Relaxed point defects in HfGe2O6 (P42/mnm)

Each is one defect in a periodic cell, named by the atoms that it adds and removes. Nearby atoms may have rearranged, and its site needn't be the most stable one. Unless it was free, the lattice is the bulk crystal's, which may come from another functional.

Hf in place of one O atom (Ge20Hf11O59, charge +6), loosely relaxed in r2SCAN:
90
Lattice="4.5692 0 -8.9561 9.1384 4.5692 0 4.5692 -9.1384 0" pbc="T T T"
O 7.698 -6.025 -8.896
Hf 18.211 -4.544 -8.925
O 10.684 -3.164 -8.939
O 15.203 -3.169 -8.92
O 12.145 3.195 -8.855
Ge 11.818 -7.267 -7.807
O 8.028 -3.508 -7.647
Ge 6.715 -2.247 -7.565
Ge 11.586 -2.258 -7.475
Ge 15.755 -2.074 -7.534
Ge 11.306 2.22 -7.457
O 10.164 -1.034 -7.382
O 14.481 -0.835 -7.444
O 8.424 0.665 -7.427
O 12.778 1.043 -7.35
O 14.384 -5.686 -7.348
O 12.796 -3.739 -7.275
O 5.543 -0.863 -7.275
O 8.671 -8.062 -7.139
O 9.741 -5.05 -7.105
O 11.255 -7.01 -6.176
Ge 9.002 -3.469 -6.171
O 15.24 -3.333 -6.197
O 7.427 -5.891 -6.053
O 5.924 -3.176 -6.073
O 12.42 -1.305 -6.083
O 10.529 1.248 -6.06
Ge 13.89 -4.499 -5.999
O 10.689 -3.05 -5.992
O 8.048 -1.661 -6.034
Ge 9.312 -0.159 -5.954
Ge 13.659 0.114 -5.986
O 12.074 3.265 -6.029
Ge 4.379 -0.304 -5.926
Hf 9.285 -6.471 -5.848
O 8.424 -8.128 -4.586
O 9.425 3.388 -4.604
O 5.277 -5.359 -4.476
O 8.367 -3.778 -4.521
O 5.395 -0.812 -4.511
O 8.352 0.633 -4.537
O 12.865 0.936 -4.455
Hf 6.492 -6.895 -4.449
O 13.307 -3.494 -4.447
Hf 6.787 -2.309 -4.431
Hf 11.663 -2.192 -4.395
O 10.129 -0.868 -4.425
Hf 11.289 2.187 -4.411
O 10.192 -5.567 -4.326
Hf 7.328 2.294 -4.231
O 7.77 -5.969 -3.057
Ge 9.243 -4.625 -3.025
O 3.117 -1.24 -2.997
Ge 9.19 -0.132 -2.963
Ge 4.586 0.094 -3.014
O 6.055 1.362 -2.961
Ge 4.547 -4.484 -2.949
Ge 13.704 -4.517 -2.864
O 5.989 -3.282 -2.895
O 10.614 -3.247 -2.929
O 7.837 -1.434 -2.922
O 6.063 -7.947 -2.827
O 12.345 -1.249 -2.78
O 10.476 1.327 -2.83
O 12.317 -5.746 -2.673
O 5.541 -1.01 -1.764
O 8.192 0.966 -1.699
Ge 6.959 -6.861 -1.594
O 5.525 -5.545 -1.63
O 8.269 -3.702 -1.647
O 9.999 -5.563 -1.541
O 3.694 -3.543 -1.534
O 12.853 -3.519 -1.521
Ge 6.937 -2.357 -1.513
Ge 11.407 -2.256 -1.467
Ge 2.279 -2.221 -1.505
O 10.042 -0.953 -1.502
O 3.797 0.961 -1.549
O 10.003 3.648 -1.528
Ge 6.787 2.294 -1.425
O 6.08 -7.754 -0.087
Hf 4.646 -4.62 -0.06
Hf 4.766 -0.282 -0.109
Hf 9.006 0.161 -0.059
O 10.475 1.552 -0.07
O 7.668 -6.003 -0.036
Hf 9.134 -4.541 -0.033
O 7.725 -1.459 -0.049
O 3.036 -1.336 -0.039
O 6.072 1.329 -0.005

Hf in place of one O atom (Ge20Hf11O59, charge -2), loosely relaxed in r2SCAN:
90
Lattice="4.5692 0 -8.9561 9.1384 4.5692 0 4.5692 -9.1384 0" pbc="T T T"
O 10.623 -3.144 -8.952
Hf 9.1 -9.082 -8.863
O 12.237 -6.125 -8.909
Hf 13.611 -4.629 -8.9
O 10.644 1.39 -8.929
O 12.242 3.132 -8.927
O 9.927 -5.711 -7.729
O 8.103 -7.931 -7.55
Ge 15.738 -2.27 -7.553
Ge 11.44 -7.132 -7.471
O 8.271 -3.518 -7.472
Ge 6.906 -2.331 -7.53
Ge 11.484 -2.225 -7.495
O 5.517 -1.16 -7.502
Ge 11.427 2.288 -7.452
O 14.646 -5.511 -7.37
O 12.814 -3.56 -7.374
O 10.096 -0.943 -7.396
O 14.462 -0.933 -7.396
O 8.371 0.859 -7.372
O 12.82 0.98 -7.385
Hf 9.298 -6.904 -6.078
O 7.427 -5.995 -6.128
O 12.39 -5.784 -6.103
O 5.999 -3.271 -6.057
O 10.615 -3.079 -6.08
O 7.761 -1.356 -6.058
O 12.38 3.248 -6.075
Ge 9.212 -4.286 -5.977
O 14.994 -3.272 -6.022
O 12.34 -1.276 -6.036
Ge 9.219 -0.044 -5.981
Ge 13.686 0.049 -5.969
O 10.553 1.345 -6.026
Ge 13.715 -4.552 -5.93
Ge 4.889 -0.293 -5.949
Hf 11.742 -6.683 -4.462
O 5.334 -5.39 -4.469
Hf 6.922 -2.346 -4.452
O 9.961 -0.885 -4.477
O 8.323 0.797 -4.526
O 12.904 0.918 -4.483
Hf 11.467 2.37 -4.466
O 8.342 -8.104 -4.362
Hf 6.757 -6.846 -4.433
O 12.865 -3.739 -4.397
Hf 11.493 -2.252 -4.434
O 9.879 3.662 -4.413
O 8.412 -3.671 -4.319
O 5.33 -1.047 -4.317
O 10.012 -5.684 -4.202
Ge 4.564 -4.527 -2.991
Ge 9.136 -0.001 -3.007
Ge 4.648 0.11 -2.988
O 10.506 1.351 -2.955
O 5.912 -7.84 -2.886
O 7.687 -5.887 -2.86
Ge 9.182 -4.655 -2.919
Ge 13.708 -4.56 -2.888
O 5.999 -3.279 -2.891
O 10.548 -3.25 -2.888
O 7.758 -1.334 -2.895
O 12.322 -1.289 -2.885
O 3.154 -1.239 -2.892
O 6.099 1.291 -2.899
O 12.324 -5.847 -2.738
O 3.664 -3.55 -1.675
O 5.438 -5.535 -1.616
O 8.228 -3.659 -1.551
O 5.503 -0.981 -1.599
O 9.997 -0.937 -1.636
O 3.754 0.989 -1.597
O 8.262 0.976 -1.61
Ge 6.85 -6.867 -1.503
O 10.02 -5.558 -1.479
O 12.797 -3.578 -1.512
Ge 6.864 -2.317 -1.493
Ge 11.378 -2.273 -1.5
Ge 2.266 -2.245 -1.538
Ge 6.828 2.268 -1.462
O 9.992 3.592 -1.529
O 6.147 -7.911 -0.185
Hf 4.515 -4.582 -0.066
O 10.458 -3.123 -0.076
O 3.114 -1.422 -0.055
O 12.029 -1.291 -0.064
Hf 4.596 -0.041 -0.061
Hf 9.137 0.054 -0.05
O 10.674 1.369 -0.074
O 7.678 -1.402 -0.039

Hf in place of one O atom (Ge20Hf11O59, charge -4), loosely relaxed in r2SCAN:
90
Lattice="4.5692 0 -8.9561 9.1384 4.5692 0 4.5692 -9.1384 0" pbc="T T T"
O 12.656 -6.174 -8.925
Hf 13.799 -4.584 -8.949
Hf 9.342 -0.283 -8.9
Hf 13.777 -0.038 -8.946
O 10.534 1.381 -8.934
O 12.112 3.094 -8.937
Hf 13.829 4.121 -8.894
O 8.516 -8.045 -7.996
Ge 11.537 -7.208 -7.46
O 9.815 -5.342 -7.499
Ge 15.996 -2.395 -7.494
Ge 11.508 -2.322 -7.455
O 12.767 -3.674 -7.411
Ge 6.868 -2.265 -7.415
O 5.834 -0.816 -7.393
O 8.337 0.694 -7.377
O 12.671 0.863 -7.418
Ge 11.326 2.194 -7.434
O 14.694 -5.432 -7.338
O 8.024 -3.652 -7.256
O 14.596 -0.734 -7.312
O 10.205 -0.97 -7.246
O 12.393 -5.995 -6.215
O 10.458 -3.23 -6.121
O 12.262 3.046 -6.137
Ge 13.659 -4.637 -5.957
O 5.801 -3.068 -6.038
O 7.891 -1.419 -5.979
O 12.409 -1.436 -6.02
Ge 13.652 0.067 -5.977
O 10.422 1.33 -6.006
Ge 9.104 -4.605 -5.947
Ge 9.167 -0.037 -5.88
O 7.905 -5.93 -5.788
O 14.839 -3.305 -5.762
Ge 4.554 0.325 -5.843
O 6.118 1.425 -5.793
Hf 11.63 -6.607 -4.458
O 5.429 -5.27 -4.497
O 12.564 -4.025 -4.483
Hf 11.362 -2.353 -4.526
Hf 6.812 -2.261 -4.475
O 12.778 0.84 -4.508
Hf 11.449 2.408 -4.499
Hf 6.77 -6.861 -4.446
O 10.066 -5.325 -4.443
O 8.304 -3.703 -4.437
O 5.445 -0.794 -4.386
O 9.99 -0.846 -4.428
O 8.293 0.84 -4.437
O 9.786 3.584 -4.447
O 8.201 -8.245 -4.109
O 5.681 -7.753 -3.068
Ge 9.11 -4.594 -2.99
Ge 4.508 -4.532 -3.043
Ge 13.656 -4.519 -2.974
O 12.345 -1.402 -3.024
Ge 9.112 0.051 -2.972
O 10.412 1.418 -2.952
O 7.815 -5.942 -2.861
O 10.426 -3.188 -2.933
O 5.896 -3.146 -2.899
O 3.262 -1.369 -2.904
O 7.841 -1.386 -2.9
Ge 4.694 0.019 -2.948
O 6.003 1.425 -2.928
O 7.848 3.2 -2.697
O 3.474 -3.605 -1.748
O 10.184 3.718 -1.668
O 10.093 -5.47 -1.626
O 5.322 -5.222 -1.588
O 8.153 -3.711 -1.562
O 12.825 -3.569 -1.557
Ge 2.248 -2.262 -1.585
Ge 11.38 -2.262 -1.604
O 5.656 -0.932 -1.616
O 10.069 -0.84 -1.644
Ge 6.933 -2.321 -1.526
O 3.867 0.747 -1.462
O 8.169 0.9 -1.522
Ge 6.798 2.232 -1.469
Ge 7.255 -6.998 -1.406
O 3.071 -5.843 -0.265
O 10.467 -3.044 -0.257
Hf 5.024 -6.805 -0.21
Hf 4.359 -4.228 -0.032
O 5.973 -2.983 -0.006
O 3.293 -1.671 -0.034
O 7.756 -1.483 -0.002
O 10.45 1.626 -0.031

Hf in place of one O atom (Ge20Hf11O59, charge +3, atomic moments summing to 0.8 μB), loosely relaxed in r2SCAN:
90
Lattice="4.5692 0 -8.9561 9.1384 4.5692 0 4.5692 -9.1384 0" pbc="T T T"
O 10.623 -2.989 -8.954
O 7.901 -1.792 -8.95
O 12.306 -1.431 -8.949
Hf 9.353 -0.257 -8.939
Hf 13.655 0.076 -8.945
O 14.88 1.814 -8.944
Hf 13.695 4.012 -8.934
O 8.468 -8.123 -7.602
O 9.801 -5.274 -7.593
Ge 15.891 -2.221 -7.482
Ge 11.577 -7.217 -7.405
O 14.614 -5.53 -7.385
O 12.803 -3.669 -7.386
Ge 11.531 -2.299 -7.419
O 14.626 -0.842 -7.379
O 8.342 0.706 -7.39
Ge 11.309 2.204 -7.429
Ge 6.807 -2.234 -7.339
O 10.174 -0.978 -7.265
O 5.652 -0.789 -7.298
O 12.711 0.909 -7.345
O 8.003 -3.634 -7.215
O 12.354 -5.999 -6.163
O 12.373 3.272 -6.172
O 7.794 -5.986 -6.116
O 10.493 -3.245 -6.082
O 15.095 -3.234 -6.123
Ge 9.112 -4.577 -5.981
Ge 13.715 -4.604 -5.99
O 5.813 -3.142 -6.021
O 7.815 -1.398 -5.973
O 12.419 -1.414 -6.01
O 10.482 1.357 -6.004
Ge 9.188 -0.066 -5.899
Ge 13.673 0.013 -5.939
Ge 4.616 0.082 -5.943
O 5.95 1.35 -5.833
O 8.265 -8.337 -4.475
Hf 6.847 -6.834 -4.533
Hf 11.552 -6.735 -4.459
O 5.413 -5.376 -4.452
O 10.014 -5.371 -4.511
O 8.285 -3.788 -4.465
O 12.839 -3.8 -4.484
Hf 11.395 -2.341 -4.485
O 5.374 -0.891 -4.499
O 8.31 0.831 -4.486
O 12.821 0.808 -4.461
Hf 11.506 2.381 -4.532
O 9.967 3.737 -4.496
Hf 6.827 -2.336 -4.425
O 10.015 -0.842 -4.42
O 5.941 -7.755 -2.98
Ge 4.51 -4.585 -2.981
Ge 9.171 -4.582 -3.004
Ge 13.756 -4.512 -2.986
Ge 4.644 -0.04 -3.034
Ge 9.135 0.052 -2.999
O 5.927 1.369 -2.965
O 10.403 1.478 -2.969
O 7.827 -5.967 -2.938
O 12.362 -1.454 -2.882
O 3.25 -1.368 -2.908
O 7.843 -1.381 -2.919
O 12.387 -5.856 -2.774
O 5.907 -3.239 -2.846
O 10.546 -3.24 -2.834
O 3.409 -3.662 -1.73
O 5.6 -0.959 -1.669
Ge 7.2 -7.024 -1.596
O 10.044 -5.534 -1.604
O 8.242 -3.661 -1.595
Ge 2.217 -2.251 -1.602
O 10.069 -0.815 -1.565
O 8.163 0.928 -1.597
O 10.215 3.78 -1.62
Ge 6.964 -2.291 -1.526
Ge 11.321 -2.193 -1.496
O 3.777 0.746 -1.546
Ge 6.751 2.206 -1.534
O 5.253 -5.289 -1.397
O 13.059 -3.568 -1.32
O 7.741 -6.081 -0.097
Hf 4.986 -6.701 -0.016
O 3.064 -5.873 -0.003
Hf 9.128 -4.62 -0.015
Hf 4.321 -3.879 0
O 10.592 -3.087 -0.016
O 5.981 1.358 -0.003
O 7.504 3.043 0.001

Hf in place of one O atom (Ge20Hf11O59, charge +1, atomic moments summing to 0.8 μB), loosely relaxed in r2SCAN:
90
Lattice="4.5692 0 -8.9561 9.1384 4.5692 0 4.5692 -9.1384 0" pbc="T T T"
O 10.61 1.395 -8.954
O 12.202 3.135 -8.954
O 12.201 -6.047 -8.876
Hf 13.672 -4.603 -8.936
Hf 18.217 -4.533 -8.947
O 10.617 -3.154 -8.94
O 5.477 -1.173 -7.577
O 8.159 -7.924 -7.549
Ge 6.883 -2.34 -7.521
Ge 11.476 -2.271 -7.478
Ge 15.82 -2.201 -7.548
Ge 11.395 2.256 -7.471
Ge 11.539 -7.105 -7.438
O 14.663 -5.49 -7.381
O 8.229 -3.562 -7.377
O 12.825 -3.589 -7.38
O 10.081 -0.99 -7.366
O 14.549 -0.886 -7.374
O 8.372 0.852 -7.39
O 12.789 0.951 -7.39
O 9.816 -5.451 -7.257
O 12.453 -5.824 -6.08
O 15.073 -3.205 -6.088
O 7.713 -1.33 -6.062
O 12.344 -1.317 -6.063
O 12.347 3.179 -6.084
Hf 9.302 -7.128 -6.028
O 7.638 -5.88 -6.021
Ge 13.756 -4.53 -5.969
Ge 9.161 -4.3 -5.971
O 5.931 -3.211 -6.044
O 10.581 -3.174 -6.035
Ge 4.818 -0.476 -5.992
Ge 9.204 -0.056 -5.978
Ge 13.671 0.055 -5.967
O 10.526 1.335 -6.039
O 9.944 -5.521 -4.587
O 5.323 -5.393 -4.464
O 9.963 -0.879 -4.477
O 8.327 0.812 -4.52
O 12.878 0.881 -4.46
Hf 7.192 2.446 -4.454
O 8.35 -8.076 -4.372
Hf 6.682 -6.866 -4.415
O 8.359 -3.72 -4.445
O 12.95 -3.676 -4.442
Hf 6.888 -2.31 -4.446
Hf 11.507 -2.233 -4.445
Hf 11.427 2.313 -4.449
O 9.941 3.723 -4.439
O 5.295 -1.054 -4.307
Ge 9.147 -4.621 -2.97
Ge 4.565 -4.525 -2.963
Ge 9.144 -0.021 -2.997
Ge 4.601 0.097 -2.977
O 6.021 1.382 -2.96
O 7.718 -5.884 -2.9
Ge 13.728 -4.541 -2.93
O 6.001 -3.29 -2.882
O 10.522 -3.267 -2.944
O 7.779 -1.356 -2.904
O 3.155 -1.269 -2.884
O 12.324 -1.303 -2.863
O 10.502 1.34 -2.918
O 5.945 -7.818 -2.839
O 12.319 -5.829 -2.785
O 5.468 -5.535 -1.565
O 10.011 -5.539 -1.577
O 8.239 -3.656 -1.584
O 3.688 -3.581 -1.596
O 12.778 -3.587 -1.565
O 5.526 -0.96 -1.633
O 10.005 -0.954 -1.615
O 3.734 0.974 -1.55
O 8.23 0.961 -1.623
O 9.999 3.609 -1.554
Ge 6.89 -6.864 -1.468
Ge 2.273 -2.261 -1.515
Ge 6.877 -2.321 -1.493
Ge 11.374 -2.272 -1.511
Ge 6.813 2.262 -1.481
O 6.082 -7.818 -0.114
O 10.507 -3.098 -0.054
O 10.676 1.347 -0.065
O 2.975 -5.883 -0.049
Hf 4.563 -4.595 -0.033
O 3.127 -1.458 -0.034
O 7.675 -1.429 -0.025
Hf 4.639 -0.109 -0.047
Hf 9.112 0.049 -0.045

Hf in place of one O atom (Ge20Hf11O59, charge +5, atomic moments summing to 0.8 μB), loosely relaxed in r2SCAN:
90
Lattice="4.5692 0 -8.9561 9.1384 4.5692 0 4.5692 -9.1384 0" pbc="T T T"
Hf 13.755 -4.455 -8.932
Hf 8.88 -3.951 -8.946
O 10.57 -2.952 -8.944
O 7.857 -1.835 -8.932
O 12.343 -1.503 -8.947
Hf 9.295 -0.33 -8.906
Hf 13.649 0.034 -8.904
O 10.546 1.265 -8.914
O 14.815 1.825 -8.943
Hf 13.636 3.948 -8.896
O 8.412 -8.184 -7.595
O 9.88 -5.45 -7.64
O 14.544 -5.55 -7.398
O 12.792 -3.692 -7.366
Ge 6.788 -2.268 -7.353
Ge 11.508 -2.299 -7.422
Ge 16.062 -2.254 -7.445
O 14.713 -0.871 -7.403
O 8.262 0.788 -7.429
Ge 11.264 2.179 -7.423
Ge 11.581 -7.024 -7.339
O 5.63 -0.795 -7.294
O 12.696 0.893 -7.338
O 7.996 -3.718 -7.211
O 10.167 -0.943 -7.236
O 12.322 3.257 -6.186
O 12.371 -5.949 -6.053
O 10.526 -3.268 -6.123
O 15.112 -3.247 -6.128
O 7.793 -6.052 -5.971
Ge 9.126 -4.663 -6.02
Ge 13.742 -4.583 -5.958
O 5.82 -3.158 -6.017
O 7.807 -1.38 -6.042
O 12.436 -1.434 -6.021
Ge 13.707 -0.014 -5.955
Ge 4.556 0.09 -5.968
O 5.893 1.426 -5.963
O 10.416 1.385 -5.984
Ge 9.149 -0.04 -5.913
O 8.397 -3.647 -4.557
O 10.105 -5.293 -4.525
Hf 6.867 -2.293 -4.462
Hf 11.374 -2.329 -4.512
O 5.385 -0.856 -4.546
O 8.253 0.803 -4.487
O 12.811 0.812 -4.499
Hf 11.499 2.366 -4.531
O 8.215 -8.372 -4.435
Hf 6.679 -6.964 -4.397
Hf 11.44 -6.826 -4.429
O 5.386 -5.402 -4.441
O 12.975 -3.671 -4.395
O 9.998 -0.839 -4.424
O 10.037 3.844 -4.407
O 7.927 -5.797 -3.209
Ge 9.181 -4.443 -3.105
Ge 4.489 -4.51 -3.016
Ge 4.626 -0.138 -3.035
Ge 9.12 0.045 -2.997
O 10.356 1.49 -2.984
Ge 13.589 -4.671 -2.939
O 5.897 -3.185 -2.913
O 3.238 -1.405 -2.884
O 7.848 -1.389 -2.9
O 12.378 -1.448 -2.88
O 5.882 1.311 -2.948
O 12.241 -5.898 -2.761
O 10.605 -3.276 -2.792
O 6.219 -7.345 -2.335
Ge 7.94 -6.747 -1.716
O 3.365 -3.673 -1.711
O 8.233 -3.686 -1.616
Ge 2.171 -2.278 -1.589
O 5.592 -0.979 -1.649
O 10.075 -0.794 -1.558
O 8.15 0.903 -1.578
O 10.167 3.773 -1.623
O 9.734 -5.789 -1.539
O 5.308 -5.093 -1.453
Ge 6.93 -2.302 -1.536
Ge 11.324 -2.122 -1.5
O 3.838 0.717 -1.528
Ge 6.707 2.078 -1.478
O 13.067 -3.645 -1.392
Hf 5.186 -6.751 -0.517
O 7.485 -6.092 -0.111
O 3.232 -5.976 -0.069
O 10.638 -3.068 -0.018
O 7.384 3.068 -0.028

Hf in place of one O atom (Ge20Hf11O59, charge -1, atomic moments summing to 0.8 μB), loosely relaxed in r2SCAN:
90
Lattice="4.5692 0 -8.9561 9.1384 4.5692 0 4.5692 -9.1384 0" pbc="T T T"
O 10.627 -3.149 -8.953
O 12.243 -6.112 -8.913
Hf 13.624 -4.62 -8.912
Hf 18.228 -4.53 -8.912
O 10.638 1.381 -8.931
O 12.22 3.136 -8.933
O 9.917 -5.719 -7.722
O 8.168 -7.938 -7.534
Ge 11.48 -7.109 -7.472
O 8.259 -3.505 -7.47
Ge 6.884 -2.312 -7.529
Ge 15.773 -2.278 -7.545
Ge 11.486 -2.228 -7.496
O 5.489 -1.127 -7.515
Ge 11.415 2.277 -7.453
O 14.628 -5.529 -7.373
O 12.82 -3.567 -7.378
O 10.092 -0.953 -7.396
O 14.486 -0.943 -7.394
O 8.384 0.867 -7.372
O 12.819 0.981 -7.388
Hf 9.323 -6.852 -6.06
O 7.444 -6.002 -6.105
O 12.365 -5.783 -6.09
O 5.988 -3.256 -6.061
O 10.62 -3.079 -6.076
O 7.747 -1.347 -6.065
O 12.357 3.248 -6.072
Ge 9.197 -4.248 -5.983
O 15.021 -3.293 -6.046
O 12.344 -1.277 -6.045
Ge 9.217 -0.052 -5.984
Ge 13.689 0.049 -5.976
O 10.554 1.332 -6.028
Ge 13.712 -4.555 -5.948
Ge 4.829 -0.29 -5.945
O 5.327 -5.399 -4.471
Hf 6.912 -2.332 -4.451
O 9.958 -0.886 -4.475
O 8.319 0.791 -4.524
O 12.905 0.912 -4.483
Hf 11.455 2.346 -4.462
O 8.356 -8.07 -4.363
Hf 6.72 -6.868 -4.422
O 12.893 -3.718 -4.409
Hf 11.5 -2.24 -4.436
Hf 7.206 2.459 -4.419
O 9.846 3.635 -4.421
O 8.412 -3.661 -4.324
O 5.325 -1.027 -4.317
O 10.02 -5.695 -4.218
Ge 4.567 -4.526 -2.989
Ge 9.134 -0.014 -3
Ge 4.636 0.108 -2.982
O 5.925 -7.852 -2.869
O 7.684 -5.883 -2.875
Ge 9.179 -4.653 -2.93
Ge 13.715 -4.554 -2.905
O 5.998 -3.279 -2.891
O 10.555 -3.258 -2.895
O 7.755 -1.333 -2.892
O 12.32 -1.287 -2.874
O 3.144 -1.237 -2.899
O 6.101 1.289 -2.908
O 10.503 1.342 -2.945
O 12.327 -5.837 -2.728
O 3.666 -3.552 -1.669
O 5.441 -5.538 -1.61
O 8.238 -3.658 -1.56
O 5.498 -0.98 -1.602
O 9.997 -0.948 -1.626
O 3.752 0.993 -1.591
O 8.26 0.976 -1.607
Ge 6.856 -6.863 -1.489
O 10.016 -5.563 -1.498
O 12.801 -3.572 -1.535
Ge 2.267 -2.251 -1.535
Ge 6.865 -2.317 -1.493
Ge 11.379 -2.271 -1.502
Ge 6.815 2.253 -1.456
O 9.991 3.59 -1.545
O 6.148 -7.909 -0.155
Hf 4.516 -4.574 -0.062
O 10.498 -3.144 -0.061
O 3.1 -1.416 -0.056
O 12.042 -1.306 -0.051
Hf 4.595 -0.054 -0.056
O 10.667 1.375 -0.069
O 7.681 -1.407 -0.04
Hf 9.138 0.048 -0.042

Hf in place of one O atom (Ge20Hf11O59, charge -3, atomic moments summing to 0.8 μB), loosely relaxed in r2SCAN:
90
Lattice="4.5692 0 -8.9561 9.1384 4.5692 0 4.5692 -9.1384 0" pbc="T T T"
O 12.723 -6.194 -8.922
Hf 13.826 -4.574 -8.95
Hf 9.341 -0.285 -8.901
Hf 13.768 -0.041 -8.943
O 10.527 1.359 -8.939
O 12.086 3.07 -8.928
Hf 13.777 4.087 -8.9
O 8.571 -8.025 -8.012
O 9.757 -5.284 -7.637
Ge 11.57 -7.166 -7.455
Ge 15.988 -2.355 -7.481
Ge 11.525 -2.322 -7.451
O 5.909 -0.768 -7.484
O 12.774 -3.678 -7.415
Ge 6.841 -2.262 -7.385
O 8.315 0.671 -7.388
O 12.655 0.837 -7.416
Ge 11.304 2.172 -7.429
O 14.703 -5.425 -7.326
O 14.606 -0.732 -7.303
O 7.971 -3.682 -7.21
O 10.199 -0.982 -7.246
O 12.404 -5.986 -6.201
O 10.459 -3.256 -6.137
O 12.268 3.018 -6.149
Ge 9.115 -4.618 -5.968
Ge 13.672 -4.623 -5.953
O 5.758 -3.038 -6.043
O 7.875 -1.436 -5.972
O 12.41 -1.448 -6.009
Ge 13.64 0.057 -5.968
O 10.397 1.324 -6.006
Ge 9.152 -0.053 -5.883
O 7.95 -5.966 -5.806
O 14.837 -3.274 -5.766
Ge 4.576 0.314 -5.839
O 6.105 1.458 -5.799
O 5.455 -5.256 -4.48
O 10.083 -5.31 -4.458
O 12.573 -4.017 -4.476
Hf 11.339 -2.37 -4.524
Hf 6.799 -2.292 -4.46
O 12.773 0.819 -4.498
Hf 11.456 2.397 -4.514
Hf 6.786 -6.864 -4.444
Hf 11.633 -6.612 -4.447
O 8.303 -3.72 -4.443
O 9.985 -0.85 -4.43
O 5.455 -0.804 -4.375
O 8.273 0.822 -4.446
O 9.817 3.608 -4.445
O 8.206 -8.269 -4.126
O 5.692 -7.732 -3.06
Ge 4.512 -4.558 -3.032
Ge 9.124 -4.59 -2.992
Ge 13.667 -4.506 -2.978
O 12.366 -1.428 -3.032
Ge 9.099 0.043 -2.979
O 10.368 1.439 -2.969
O 7.831 -5.95 -2.853
O 5.884 -3.16 -2.878
O 10.437 -3.178 -2.914
O 3.258 -1.392 -2.902
O 7.843 -1.403 -2.903
Ge 4.685 0.004 -2.942
O 5.982 1.425 -2.924
O 7.869 3.196 -2.688
O 3.406 -3.648 -1.8
O 10.111 -5.463 -1.632
O 8.16 -3.717 -1.559
Ge 2.204 -2.268 -1.617
Ge 11.391 -2.226 -1.594
O 5.658 -0.937 -1.611
O 10.079 -0.82 -1.646
O 10.212 3.755 -1.643
O 5.284 -5.168 -1.496
O 12.843 -3.568 -1.538
Ge 6.946 -2.323 -1.524
O 3.816 0.707 -1.455
O 8.157 0.883 -1.523
Ge 6.792 2.221 -1.475
Ge 7.269 -6.975 -1.388
O 10.481 -3.014 -0.252
Hf 5.027 -6.778 -0.21
O 3.096 -5.792 -0.244
Hf 4.261 -3.99 -0.038
O 5.987 -2.978 -0.003
O 3.397 -1.854 -0.029
O 7.766 -1.49 -0.001
O 10.431 1.64 -0.036

Ge in place of one O atom (Ge21Hf10O59, charge +2), loosely relaxed in r2SCAN:
90
Lattice="4.5692 0 -8.9561 9.1384 4.5692 0 4.5692 -9.1384 0" pbc="T T T"
O 10.561 1.43 -8.952
O 15.098 1.513 -8.952
O 10.59 -3.118 -8.938
O 7.664 -1.447 -8.947
O 12.249 3.101 -8.947
O 8.224 -7.953 -7.708
Ge 15.859 -2.215 -7.57
Ge 11.69 -6.96 -7.513
Ge 11.472 -2.278 -7.47
Ge 11.391 2.245 -7.47
O 14.655 -5.496 -7.399
O 8.144 -3.606 -7.355
O 12.805 -3.638 -7.378
Ge 6.824 -2.253 -7.448
O 14.639 -0.853 -7.354
O 8.305 0.826 -7.37
O 12.758 0.918 -7.382
O 9.869 -5.418 -7.326
O 10.105 -0.954 -7.346
O 5.503 -0.856 -7.314
Ge 9.466 -7.154 -6.554
O 7.9 -6.08 -6.071
O 12.438 -5.911 -6.066
O 10.531 -3.165 -6.051
O 15.115 -3.207 -6.135
O 12.378 -1.355 -6.069
O 12.291 3.172 -6.055
Ge 13.757 -4.552 -5.989
Ge 9.14 -4.353 -5.967
O 5.878 -3.155 -6.046
O 7.789 -1.374 -6.035
Ge 9.181 -0.049 -5.954
Ge 13.68 0.041 -5.966
O 10.488 1.35 -6.044
Ge 4.489 -0.226 -5.769
O 9.972 -5.454 -4.58
Hf 6.789 -6.902 -4.453
O 5.419 -5.383 -4.499
O 8.296 -3.755 -4.458
O 12.905 -3.706 -4.495
Hf 6.852 -2.297 -4.456
Hf 11.472 -2.238 -4.467
O 9.978 -0.827 -4.458
O 8.246 0.81 -4.517
O 12.858 0.837 -4.465
O 9.992 3.773 -4.471
Hf 11.589 -6.724 -4.398
O 5.403 -0.87 -4.35
Hf 11.368 2.253 -4.421
O 8.119 -8.427 -4.304
Ge 4.587 -4.56 -2.99
Ge 9.148 -4.61 -2.991
Ge 13.722 -4.502 -2.987
Ge 9.1 -0.021 -2.987
O 5.891 -7.729 -2.87
O 7.791 -5.955 -2.92
O 12.364 -5.889 -2.86
O 5.937 -3.232 -2.881
O 10.506 -3.239 -2.947
O 3.202 -1.398 -2.86
O 7.785 -1.383 -2.895
O 12.371 -1.348 -2.891
Ge 4.544 0.019 -2.909
O 5.923 1.395 -2.948
O 10.431 1.353 -2.884
O 5.498 -5.477 -1.56
O 10.073 -5.504 -1.593
O 8.213 -3.68 -1.604
O 3.613 -3.627 -1.604
O 12.772 -3.636 -1.578
O 5.533 -0.946 -1.593
O 10.036 -0.923 -1.611
O 8.165 0.922 -1.594
O 10.058 3.646 -1.647
Ge 6.863 -6.856 -1.494
Ge 2.266 -2.283 -1.489
Ge 6.881 -2.321 -1.491
Ge 11.417 -2.276 -1.524
O 3.673 0.923 -1.518
Ge 6.81 2.258 -1.47
O 6.072 -7.754 -0.08
O 3 -5.883 -0.052
Hf 4.519 -4.52 -0.05
O 10.519 -3.069 -0.065
Hf 9.193 4.486 -0.051
O 7.704 -6.01 -0.008
Hf 9.147 -4.558 -0.012
O 7.713 -1.465 -0.013
Hf 4.636 -0.116 -0.01
Hf 9.132 0.022 -0.03
